Relaxed structures: amorphous SiO2/HfO2 with an oxide layer of 75% Ac and 25% Ta

Each slab has the added oxide between SiO2 below and HfO2 above. Learned potentials melted, quenched and relaxed it. DFT then relaxed only its middle, for up to 12 steps.

A slab (Ac6Hf24O110Si24Ta2), relaxed in r2SCAN:
166
Lattice="10.5 0 0 0 10.5 0 0 0 30" pbc="T T F"
O 1.002 2.716 5.488
O 2.278 7.878 5.51
O 2.104 0.169 5.551
O 9.487 4.816 5.605
O 1.642 5.239 5.617
O 3.65 2.209 5.753
O 10.461 9.365 5.812
Si 0.465 4.179 6.03
Si 2.14 1.703 6.103
Si 1.547 9.244 6.091
O 4.192 6.049 6.195
Si 2.596 6.413 6.215
O 9.032 7.354 6.196
O 7.857 9.764 6.159
O 6.905 5.936 6.253
O 5.622 3.816 6.352
O 6.033 1.217 6.525
Si 8.516 5.862 6.466
Si 9.152 8.893 6.624
Si 4.952 2.414 6.7
Si 5.515 5.344 6.868
Si 6.982 0.121 7.227
O 0.287 3.91 7.62
O 2.01 1.713 7.739
O 1.738 9.137 7.695
O 2.138 6.531 7.77
O 8.753 5.523 8.03
O 6.092 9.52 8.057
O 8.085 0.843 8.21
O 4.447 2.524 8.251
O 9.304 9.105 8.259
O 5.449 5.414 8.504
O 3.814 0.083 8.618
Si 2.284 7.912 8.592
Si 9.769 4.477 8.72
Si 3.244 1.565 8.781
O 3.886 8.082 8.841
Si 4.805 9.402 9.028
Si 8.784 10.241 9.257
O 9.086 3.345 9.6
O 0.079 5.463 9.762
O 1.593 7.709 10.019
O 9.954 0.479 10.072
Si 5.501 5.038 10.085
O 2.807 1.944 10.285
O 4.214 4.094 10.361
O 7.845 9.439 10.357
O 6.742 4.025 10.452
O 4.968 9.622 10.674
Si 0.585 6.591 10.791
Si 8.149 3.438 10.917
O 5.409 6.334 10.987
Si 3.776 2.844 11.257
O 8.22 1.912 11.495
O 9.997 7.573 11.506
Si 9.643 1.047 11.565
O 5.012 1.759 11.58
Si 5.184 0.192 11.934
O 1.517 6.032 11.972
Si 7.83 9.315 11.989
O 8.759 4.36 12.094
Ac 3.606 7.398 12.067
O 0.295 1.829 12.253
O 9.175 10.198 12.457
O 6.676 10.399 12.463
O 3.259 3.436 12.635
O 7.584 8.082 12.995
O 4.181 10.221 13.13
Hf 10.491 7.614 13.47
Si 8.557 4.842 13.632
O 1.868 7.978 13.825
Ac 1.164 3.208 13.929
O 7.045 5.383 13.892
O 9.834 5.806 13.934
O 4.775 7.062 14.146
Ac 4.953 3.625 14.645
Si 4.199 0.475 14.681
O 3.192 1.722 14.667
O 8.809 3.626 14.708
Ac 8.238 0.535 14.781
Hf 6.643 7.275 14.779
O 9.677 8.794 14.838
O 5.699 1.148 14.888
O 0.131 1.223 15.157
O 2.8 4.884 15.471
O 7.196 9.03 15.731
O 3.991 9.814 15.795
Ac 2.969 7.467 15.893
O 8.115 6.444 16.127
O 6.532 3.665 16.474
O 1.264 3.106 16.553
Hf 8.409 4.429 16.662
O 0.405 7.107 16.678
O 5.43 7.11 16.745
Hf 9.195 8.251 16.737
Si 2.546 4.032 16.848
Ta 0.081 1.443 16.994
O 3.997 3.31 17.073
O 9.381 10.387 17.094
O 9.1 2.553 17.184
Ac 5.718 9.795 17.648
O 2.192 5.001 18.152
O 9.748 5.078 18.162
O 1.439 1.064 18.292
O 7.518 8.057 18.284
O 6.644 1.464 18.384
Hf 5.671 3.265 18.378
O 2.32 7.998 18.351
O 7.271 4.767 18.47
Hf 6.067 6.538 18.556
Hf 0.616 6.562 18.648
O 10.03 8.318 18.727
O 4.821 5.055 19.171
O 3.939 10.206 19.349
O 4.844 7.846 19.503
O 4.072 2.653 19.585
Hf 2.614 1.227 19.86
Hf 7.998 1.484 19.922
O 9.423 2.821 19.917
Ta 3.109 8.497 19.93
Hf 3.066 4.526 20.004
Hf 8.697 4.683 19.976
Hf 8.536 8.1 20.032
O 9.822 6.377 20.319
O 7.59 9.972 20.329
O 6.885 3.067 20.432
O 2.122 6.483 20.382
O 7.204 6.516 20.415
O 1.769 3.051 20.491
O 1.796 9.877 20.525
O 3.037 1.243 22.096
O 8.284 1.239 22.084
O 3.04 4.74 22.103
O 8.287 4.746 22.087
O 3.037 8.236 22.096
O 8.285 8.237 22.091
O 0.512 1.241 22.286
O 5.757 1.231 22.284
O 0.513 4.738 22.29
O 5.762 4.734 22.293
O 0.512 8.239 22.284
O 5.761 8.232 22.291
Hf 1.63 2.989 22.585
Hf 6.873 2.983 22.568
Hf 1.631 6.489 22.581
Hf 6.879 6.484 22.578
Hf 1.628 9.988 22.576
Hf 6.874 9.984 22.573
Hf 4.293 1.23 23.681
Hf 9.54 1.238 23.67
Hf 4.296 4.731 23.686
Hf 9.54 4.738 23.673
Hf 4.293 8.23 23.681
Hf 9.543 8.238 23.673
O 8.248 2.99 24.036
O 3.001 9.988 24.047
O 8.249 9.994 24.042
O 0.188 2.987 24.105
O 3.001 2.983 24.059
O 5.444 2.978 24.103
O 0.19 6.49 24.099
O 3.001 6.49 24.058
O 5.444 6.48 24.108
O 8.25 6.489 24.052
O 0.19 9.988 24.099
O 5.444 9.98 24.106

A slab (Ac6Hf24O110Si24Ta2), relaxed in r2SCAN:
166
Lattice="10.5 0 0 0 10.5 0 0 0 30" pbc="T T F"
O 3.56 4.599 5.296
O 1.228 3.155 5.499
O 5.62 2.829 5.622
O 6.222 5.467 5.55
O 1.014 5.761 5.649
O 0.452 0.403 5.894
Si 5.069 4.354 5.943
Si 2.032 4.522 5.948
O 6.392 0.08 6.007
O 8.871 6.285 5.964
O 6.923 8.059 6.072
O 0.21 8.219 6.154
Si 7.275 6.494 6.305
Si 0.953 1.858 6.46
Si 10.4 6.647 6.45
Si 6.131 1.59 6.574
Si 10.399 9.663 6.826
Si 7.186 9.444 6.886
O 8.786 9.761 6.997
O 2.431 1.623 7.069
O 7.603 1.926 7.134
O 10.278 2.245 7.514
O 4.848 4.446 7.549
O 2.263 4.556 7.56
O 5.017 1.381 7.728
O 8.531 4.134 7.889
O 7.056 6.276 7.897
Si 8.781 2.547 8.021
O 0.083 6.417 8.06
Si 3.51 1.493 8.262
O 0.661 9.747 8.272
O 6.623 9.384 8.421
Si 3.548 4.322 8.519
Si 7.683 5.137 8.828
O 3.064 0.186 9.071
O 3.448 2.837 9.166
O 8.631 1.935 9.488
Si 10.232 6.416 9.619
O 6.525 4.515 9.811
O 3.941 5.265 9.777
O 8.687 5.993 9.779
Si 0.783 9.356 9.892
Si 6.533 9.1 10.037
O 0.02 7.938 10.156
O 0.606 5.234 10.284
O 4.963 9.355 10.347
Si 3.558 10.1 10.48
O 7.684 10.099 10.592
O 0.155 0.128 10.686
Si 7.846 1.197 10.687
O 6.332 1.73 10.719
Si 5.178 4.756 10.726
O 2.246 9.155 10.69
O 6.8 7.779 10.962
O 0.667 2.706 11.286
O 4.678 3.44 11.533
O 3.894 0.798 11.581
Si 0.241 4.284 11.56
Si 10.459 1.325 11.756
Si 5.146 1.925 11.823
O 9.192 4.282 11.905
O 5.457 5.774 11.935
O 8.821 1.498 11.962
Si 6.198 7.178 12.382
O 1.133 4.939 12.749
O 5.066 8.06 13.111
O 0.513 0.886 13.222
O 5.718 1.679 13.278
O 7.151 6.636 13.599
Ac 8.093 4.026 13.876
Ac 4.537 10.195 14.248
Ta 1.054 5.441 14.579
O 9.619 5.719 14.604
Si 10.415 1.377 14.666
O 8.878 0.786 14.782
O 10.384 3.014 14.778
O 1.726 7.122 14.756
O 2.692 4.533 14.957
O 6.842 9.585 14.972
Ac 4.797 6.204 15.079
O 5.906 3.868 15.34
Si 7.697 0.19 15.725
Ac 8.61 7.544 15.758
O 3.727 8.669 15.806
O 0.827 0.784 15.881
O 4.134 1.604 16.057
O 6.901 1.398 16.453
Ac 2.018 2.878 16.548
Ta 5.461 2.768 16.749
O 0.67 5.226 16.669
Hf 2.228 7.828 16.727
O 7.047 6.018 16.787
O 0.261 8.35 16.871
O 3.526 6.301 17.033
O 8.279 9.897 17.041
O 4.055 3.814 17.566
Ac 0.148 10.41 18.14
O 6.52 3.581 18.279
O 2.485 9.225 18.391
Hf 0.209 5.578 18.531
O 9.034 6.834 18.54
O 5.37 1.401 18.627
O 8.8 1.552 18.623
Hf 7.21 0.293 18.669
O 2.289 1.386 18.682
Hf 7.325 5.435 18.67
O 1.881 6.773 18.727
Hf 3.537 5.386 18.829
O 5.622 9.324 18.929
O 1.653 4.155 19.041
O 9.241 4.292 19.006
O 5.435 6.194 19.015
Hf 3.87 0.022 19.149
O 8.213 9.496 19.723
Hf 8.848 2.728 20.212
Hf 5.654 2.871 20.202
Hf 2.17 2.621 20.258
O 3.91 3.869 20.26
Hf 5.392 7.791 20.253
Hf 9.14 7.902 20.304
Hf 2.011 8.064 20.29
O 0.329 9.124 20.258
O 7.173 1.399 20.633
O 0.249 1.917 20.644
O 7.208 4.061 20.597
O 7.28 6.899 20.628
O 3.735 9.157 20.632
O 0.268 6.537 20.699
O 3.652 6.631 20.679
O 3.795 1.34 20.755
O 2 2.567 22.374
O 5.503 2.57 22.371
O 8.994 2.573 22.375
O 2.016 7.816 22.367
O 5.509 7.819 22.367
O 9.002 7.821 22.374
O 2.005 0.041 22.563
O 5.509 0.044 22.562
O 9.007 0.043 22.566
O 2.008 5.289 22.567
O 5.508 5.291 22.569
O 9.008 5.295 22.577
Hf 0.256 1.157 22.856
Hf 3.756 1.158 22.852
Hf 7.256 1.162 22.854
Hf 0.261 6.404 22.857
Hf 3.76 6.407 22.853
Hf 7.257 6.41 22.859
Hf 2.006 3.82 23.959
Hf 5.505 3.821 23.959
Hf 9.004 3.822 23.964
Hf 2.01 9.069 23.952
Hf 5.509 9.072 23.951
Hf 9.008 9.073 23.957
O 0.25 2.525 24.33
O 3.755 2.527 24.326
O 7.249 2.529 24.332
O 0.265 7.775 24.324
O 3.764 7.778 24.325
O 7.254 7.78 24.331
O 0.26 4.967 24.389
O 3.754 4.97 24.385
O 7.255 4.972 24.389
O 0.258 10.216 24.383
O 3.757 10.22 24.377
O 7.259 10.222 24.38

A slab (Ac6Hf24O110Si24Ta2), relaxed in r2SCAN:
166
Lattice="10.5 0 0 0 10.5 0 0 0 30" pbc="T T F"
O 8.038 7.598 5.316
O 9.515 9.741 5.338
O 1.297 8.131 5.401
O 1.614 5.299 5.519
O 1.598 0.231 5.566
O 8.597 4.931 5.701
O 2.584 2.646 5.815
O 6.602 9.758 5.795
Si 8.099 9.102 5.946
Si 0.568 9.525 5.899
Si 1.216 6.733 6.242
O 4.185 0.449 6.276
O 0.085 3.268 6.313
Si 1.607 3.85 6.323
Si 8.619 6.443 6.28
Si 2.69 1.112 6.398
O 10.165 6.702 6.681
Si 9.147 3.828 6.777
O 7.977 2.748 6.943
Si 5.559 10.349 6.934
O 0.426 9.484 7.525
O 2.138 6.81 7.577
O 8.351 9.051 7.557
O 6.371 1.012 7.681
O 7.773 6.522 7.652
O 2.039 4.202 7.842
O 2.243 1.185 7.968
O 9.152 0.88 8.143
Si 7.746 1.691 8.138
O 5.19 9.317 8.166
O 9.245 4.48 8.285
Si 9.56 9.828 8.313
Si 2.451 5.575 8.59
Si 8.066 5.465 8.833
O 4.051 5.562 8.835
O 4.419 3.002 8.924
O 6.657 4.666 8.912
Si 3.172 1.924 9.195
Si 5.104 4.436 9.382
O 7.374 2.043 9.721
Si 4.917 9.817 9.673
O 3.951 0.627 9.787
O 9.705 9.383 9.845
O 1.674 5.5 9.979
O 2.156 2.742 10.194
O 6.404 10.115 10.241
O 8.61 5.798 10.333
O 4.195 8.612 10.46
Si 7.022 0.956 10.925
Si 1.642 4.127 10.881
O 5.11 4.648 11.002
O 0.093 4.064 11.335
Si 9.762 10.067 11.315
O 0.712 0.268 11.534
O 8.493 0.559 11.49
Si 9.395 5.167 11.636
O 5.864 1.342 12.023
Si 3.887 8.448 12.044
O 2.701 4.518 12.087
Si 4.233 5.208 12.226
O 3.971 6.835 12.301
O 10.18 6.396 12.377
O 2.393 8.931 12.459
O 9.533 8.962 12.475
O 3.177 0.892 12.649
O 8.396 4.49 12.699
Si 1.805 10.47 12.742
O 4.907 9.452 12.841
Si 4.762 0.604 13.036
Si 9.762 7.62 13.399
O 8.227 1.861 13.691
O 4.758 4.829 13.674
O 1.002 0.05 14.116
Ac 1.779 5.736 14.327
O 8.511 7.452 14.346
Ta 8.62 3.517 14.37
O 0.528 7.788 14.381
O 5.059 1.045 14.54
O 10.389 4.061 14.682
Ac 8.899 10.369 14.889
O 7.339 4.388 15.496
Hf 5.136 4.563 15.655
O 3.067 7.22 15.785
O 2.61 1.357 15.912
O 3.158 4.408 15.991
O 9.078 2.104 16.131
Ac 1.974 9.323 16.123
O 7.224 9.427 16.157
Ta 4.344 1.313 16.437
O 5.568 2.853 16.609
O 0.905 5.902 16.576
Ac 9.169 6.824 16.727
Ac 0.936 3.056 16.912
O 10.199 9.119 16.907
O 4.582 10.028 16.909
O 5.132 5.846 17.081
Hf 2.74 6.175 17.479
Hf 7.91 2.896 17.557
O 9.272 4.417 17.765
Hf 6.444 9.63 17.835
O 3.789 1.722 18.273
O 6.616 1.215 18.423
O 1.188 0.453 18.531
O 2.036 4.5 18.493
O 1.697 7.964 18.46
O 6.721 7.739 18.551
O 6.775 4.181 18.691
O 8.338 9.837 18.659
Hf 5.754 5.951 19.042
Hf 10.465 9.345 18.989
O 8.945 2.276 19.227
O 3.932 6.869 19.154
O 9.491 7.332 19.271
Hf 5.292 2.675 19.414
O 4.544 4.529 19.809
O 3.774 9.704 19.898
Hf 2.569 0.778 20.07
Ac 9.328 4.589 20.207
Hf 2.726 8.038 20.245
Hf 7.973 0.752 20.254
Hf 7.936 8.146 20.297
Hf 2.599 4.191 20.367
O 3.762 2.36 20.64
O 1.215 2.74 20.703
O 6.997 6.248 20.68
O 1.364 9.535 20.718
O 6.643 9.683 20.709
O 9.333 9.717 20.745
O 6.661 2.345 20.814
O 1.579 6.02 20.797
O 2.669 0.854 22.412
O 7.919 0.854 22.416
O 2.666 4.354 22.414
O 7.918 4.353 22.418
O 2.669 7.854 22.411
O 7.92 7.852 22.416
O 0.14 0.854 22.604
O 5.391 0.854 22.608
O 0.139 4.354 22.609
O 5.389 4.352 22.608
O 0.14 7.854 22.608
O 5.393 7.853 22.607
Hf 1.255 2.605 22.895
Hf 6.506 2.604 22.901
Hf 1.254 6.105 22.895
Hf 6.505 6.102 22.899
Hf 1.256 9.604 22.893
Hf 6.507 9.603 22.898
Hf 3.919 0.852 23.998
Hf 9.172 0.852 23.999
Hf 3.918 4.351 23.999
Hf 9.169 4.353 24.002
Hf 3.919 7.852 23.995
Hf 9.17 7.853 24.001
O 2.623 2.605 24.37
O 5.066 2.603 24.425
O 7.875 2.606 24.375
O 10.317 2.602 24.422
O 2.622 6.108 24.369
O 5.064 6.101 24.421
O 7.873 6.105 24.374
O 10.316 6.104 24.423
O 2.624 9.607 24.368
O 5.066 9.602 24.421
O 7.875 9.606 24.373
O 10.317 9.604 24.421

A slab (Ac6Hf24O110Si24Ta2), relaxed in r2SCAN:
166
Lattice="10.5 0 0 0 10.5 0 0 0 30" pbc="T T F"
O 6.117 7.909 5.328
O 3.55 8.438 5.266
O 8.722 7.001 5.499
O 0.806 8.001 5.461
O 2.307 5.9 5.707
O 5.354 0.035 5.925
Si 2.321 7.546 5.888
O 6.654 5.325 5.968
Si 4.986 8.916 5.953
Si 7.18 6.887 6.058
O 6.625 2.439 6.33
Si 10.06 7.42 6.365
O 7.717 10.283 6.794
Si 6.469 0.862 6.85
O 0.992 3.598 6.901
Si 6.401 3.985 6.911
Si 1.484 5.181 6.956
O 0.138 6.085 7.125
O 9.618 8.591 7.416
O 4.889 4.062 7.481
O 7.299 7.582 7.544
O 2.421 7.739 7.503
O 4.834 8.659 7.559
Si 8.091 9.01 7.781
O 7.447 4.266 8.11
Si 1.266 2.675 8.236
O 2.571 5.163 8.182
O 0.709 1.144 8.349
O 2.777 10.134 8.346
O 2.889 2.609 8.427
Si 3.432 8.661 8.353
O 6.251 1.048 8.475
Si 3.678 4.028 8.547
O 7.656 9.449 9.293
Si 1.665 0.196 9.413
O 0.56 3.4 9.548
Si 7.467 4.545 9.691
O 3.663 7.827 9.661
Si 6.643 0.151 9.788
O 4.151 4.289 10.057
O 8.978 4.918 10.127
O 0.655 9.718 10.147
O 6.392 5.624 10.229
O 7.045 3.172 10.445
O 5.23 10.263 10.443
O 2.728 0.799 10.599
Si 10.117 3.944 10.728
O 7.623 0.776 10.97
Si 5.078 5.133 11.077
Si 3.259 7.636 11.177
Si 3.938 0.065 11.436
O 1.829 6.979 11.45
Si 7.723 2.289 11.616
O 9.344 2.723 11.589
O 4.347 6.503 11.618
O 0.507 4.688 11.857
O 3.4 9.079 11.864
Ac 9.829 9.427 12.057
O 5.336 4.351 12.437
Si 0.802 6.222 12.497
O 9.992 7.12 12.494
O 4.568 0.773 12.764
O 6.993 2.388 13.028
O 1.113 0.316 13.086
O 3.34 3.103 13.612
O 5.468 8.194 13.694
Ta 5.086 2.712 13.825
Ac 0.903 2.71 13.921
O 1.631 5.921 13.859
Ac 4.457 6.244 14.15
O 0.266 8.966 14.488
Hf 5.113 9.85 14.488
Si 1.562 10.083 14.479
O 7.241 10.078 14.458
O 3.018 9.453 14.573
O 9.17 1.375 14.823
O 5.637 4.08 15.073
O 10.217 4.579 15.1
O 5.092 1.494 15.366
Si 8.259 0.217 15.515
O 8.506 7.318 15.5
O 1.465 0.786 15.605
Si 9.868 8.236 15.687
Ta 1.198 5.478 15.944
O 3.03 6.06 16.02
Ac 8.076 3.288 16.064
O 2.027 3.62 16.073
O 0.431 7.27 16.376
O 9.244 9.615 16.355
O 6.012 6.862 16.547
O 5.091 9.553 16.509
O 7.458 0.865 16.798
Si 7.646 6.811 16.822
O 10.237 2.829 17.179
Hf 1.515 1.902 17.307
Ac 4.437 4.556 17.303
O 8.123 5.361 17.434
Hf 5.289 0.917 17.498
O 6.17 2.776 17.915
O 1.041 5.319 17.905
O 3.499 2.156 17.956
O 7.991 7.804 18.086
Hf 5.136 8.196 18.149
O 0.842 0.36 18.454
O 3.477 6.796 18.602
O 3.708 9.803 18.71
O 6.248 9.953 18.728
Hf 10.164 3.874 18.892
Ac 8.862 10.043 19.017
O 6.001 6.393 19.104
O 8.558 2.776 19.168
O 1.361 2.949 19.228
O 0.426 8.405 19.25
Hf 1.253 6.627 19.522
Hf 2.004 9.797 19.686
O 4.803 4.175 19.85
O 9.93 5.727 19.803
Hf 7.953 6.489 19.813
Hf 6.697 2.903 19.923
O 4.932 1.538 19.963
Hf 3.219 2.817 20.101
Hf 4.341 6.254 20.338
O 5.028 8.254 20.323
O 2.491 4.974 20.573
Hf 5.491 10.184 20.595
O 2.416 1.018 20.704
O 7.254 0.983 20.676
O 7.393 4.694 20.665
O 2.422 7.952 20.685
O 7.775 8.24 20.668
O 3.766 2.924 22.302
O 9.015 2.922 22.301
O 3.766 6.413 22.301
O 9.015 6.419 22.3
O 3.769 9.914 22.296
O 9.021 9.916 22.3
O 1.236 2.917 22.491
O 6.486 2.919 22.495
O 1.237 6.416 22.492
O 6.487 6.416 22.497
O 1.241 9.917 22.499
O 6.492 9.915 22.489
Hf 2.353 1.168 22.781
Hf 7.604 1.169 22.777
Hf 2.356 4.668 22.783
Hf 7.605 4.668 22.783
Hf 2.356 8.166 22.779
Hf 7.607 8.166 22.782
Hf 5.018 2.917 23.888
Hf 10.267 2.917 23.886
Hf 5.018 6.415 23.889
Hf 10.269 6.416 23.886
Hf 5.021 9.914 23.881
Hf 10.268 9.916 23.888
O 0.912 1.168 24.31
O 3.721 1.169 24.252
O 6.163 1.164 24.302
O 8.969 1.171 24.253
O 0.916 4.664 24.309
O 3.722 4.674 24.262
O 6.166 4.663 24.313
O 8.973 4.674 24.259
O 0.918 8.164 24.309
O 3.725 8.167 24.251
O 6.168 8.168 24.309
O 8.975 8.169 24.258

A slab (Ac6Hf24O110Si24Ta2), relaxed in r2SCAN:
166
Lattice="10.5 0 0 0 10.5 0 0 0 30" pbc="T T F"
O 10.174 3.996 5.27
O 0.719 6.55 5.338
O 10.313 9.225 5.43
O 7.575 3.194 5.572
O 2.319 4.42 5.648
O 6.128 1.006 5.747
O 9.475 1.37 5.661
O 4.923 3.544 5.922
Si 0.816 5 5.902
Si 9.132 2.937 5.978
Si 0.765 8.012 6.041
O 2.261 8.677 6.101
Si 6.217 2.586 6.249
O 4.152 6.164 6.19
Si 10.264 0.127 6.315
O 5.412 8.695 6.324
Si 3.755 4.588 6.421
O 3.888 0.28 6.501
O 1.303 0.606 6.53
Si 5.433 10.312 6.642
Si 2.505 10.096 6.903
Si 4.936 7.294 7.067
O 0.504 5.069 7.5
O 6.242 6.45 7.514
O 9.269 3.171 7.582
O 0.287 7.834 7.585
O 9.679 10.195 7.777
O 6.409 2.52 7.874
O 8.171 8.088 7.935
O 3.454 4.271 7.985
O 6.099 10.469 8.125
Si 9.619 8.668 8.335
Si 9.75 4.507 8.367
O 4.032 7.667 8.371
O 8.523 5.543 8.493
Si 7.463 6.754 8.507
O 2.544 9.824 8.495
Si 6.594 1.3 8.935
Si 2.464 4.31 9.21
O 8.12 1.085 9.322
Si 3.402 8.793 9.438
O 1.962 2.927 9.781
O 10.233 4.088 9.872
O 6.773 6.895 9.916
O 9.892 8.527 9.898
O 2.173 5.577 10.032
O 5.729 1.761 10.195
O 2.434 8.021 10.441
O 4.394 9.627 10.407
O 10.287 1.553 10.628
Si 0.567 2.944 10.742
Si 8.786 0.976 10.773
Si 1.904 6.743 11.261
O 8.77 10.02 11.411
Si 6.888 7.121 11.481
O 0.36 7.062 11.615
Si 9.722 8.443 11.573
Si 6.15 1.842 11.774
O 7.85 1.885 11.798
O 5.96 8.329 11.937
O 8.391 7.507 11.976
Si 4.889 9.547 12.001
O 5.878 0.34 12.346
O 1.005 3.138 12.259
O 6.518 5.888 12.411
O 5.45 2.997 12.544
O 2.638 6.2 12.552
O 10.231 9.008 13.032
O 3.85 9.379 13.161
Ac 4.413 4.752 13.796
Ac 8.462 0.144 13.913
Si 0.798 3.316 13.938
O 0.166 4.747 14.074
Hf 7.102 6.864 14.21
Ac 0.562 6.997 14.332
O 10.376 2.123 14.591
O 2.281 3.182 14.67
O 5.226 6.806 14.695
O 7.039 8.89 14.673
O 6.97 4.824 14.807
O 8.805 6.954 15.261
Ac 4.532 8.994 15.541
O 7.809 1.989 15.809
O 4.641 3.342 15.914
O 3.266 0.734 16.044
O 2.545 7.467 15.971
Ta 7.378 3.76 16.233
O 9.549 10.496 16.175
Ta 3.092 2.454 16.404
Hf 9.829 1.849 16.574
O 9.184 4.029 16.709
O 1.278 5.392 16.966
Ac 8.213 8.569 16.993
O 6.016 10.454 17.131
Si 1.745 6.937 17.244
O 1.218 2.593 17.277
O 6.017 7.558 17.317
O 0.374 7.821 17.439
O 6.485 4.129 17.795
Hf 0.17 4.338 18.232
O 3.924 2.232 18.457
O 9.493 2.42 18.741
Hf 5.22 0.366 18.77
O 2.328 7.007 18.768
O 4.029 9.13 18.812
O 9.696 5.881 19.071
Hf 5.366 7.496 19.096
O 9.212 9.082 19.119
O 4.533 5.582 19.167
Hf 5.336 3.692 19.409
Hf 0.334 7.931 19.523
O 6.44 1.821 19.622
O 1.574 4.334 19.707
O 6.34 9.477 19.769
O 1.294 9.74 19.85
O 7.091 7.087 20.07
Ac 2.074 1.991 20.334
Hf 8.276 2.293 20.407
O 7.004 4.138 20.458
Hf 2.88 5.731 20.485
Hf 8.378 5.632 20.605
Hf 2.963 9.03 20.589
Hf 8.031 9.084 20.643
O 3.849 0.354 20.942
O 8.918 0.461 21.043
O 3.962 3.867 20.998
O 1.608 7.321 21.02
O 4.21 7.396 21.026
O 9.458 3.86 21.083
O 9.388 7.469 21.12
O 2.876 2.16 22.704
O 8.126 2.162 22.709
O 2.867 5.646 22.707
O 8.117 5.646 22.709
O 2.874 9.149 22.706
O 8.126 9.149 22.707
O 0.15 2.151 22.899
O 5.401 2.155 22.901
O 0.144 5.648 22.903
O 5.393 5.654 22.908
O 0.15 9.146 22.895
O 5.396 9.151 22.902
Hf 4.285 0.404 23.19
Hf 9.537 0.398 23.189
Hf 4.28 3.902 23.194
Hf 9.527 3.898 23.195
Hf 4.28 7.401 23.194
Hf 9.532 7.397 23.191
Hf 1.617 2.151 24.287
Hf 6.868 2.154 24.291
Hf 1.612 5.646 24.291
Hf 6.864 5.651 24.294
Hf 1.616 9.146 24.287
Hf 6.866 9.151 24.288
O 0.469 0.396 24.714
O 2.908 0.403 24.655
O 5.72 0.402 24.717
O 8.159 0.403 24.655
O 0.462 3.898 24.721
O 2.904 3.9 24.665
O 5.713 3.902 24.723
O 8.154 3.902 24.67
O 0.465 7.399 24.719
O 2.904 7.399 24.662
O 5.715 7.406 24.724
O 8.156 7.399 24.66
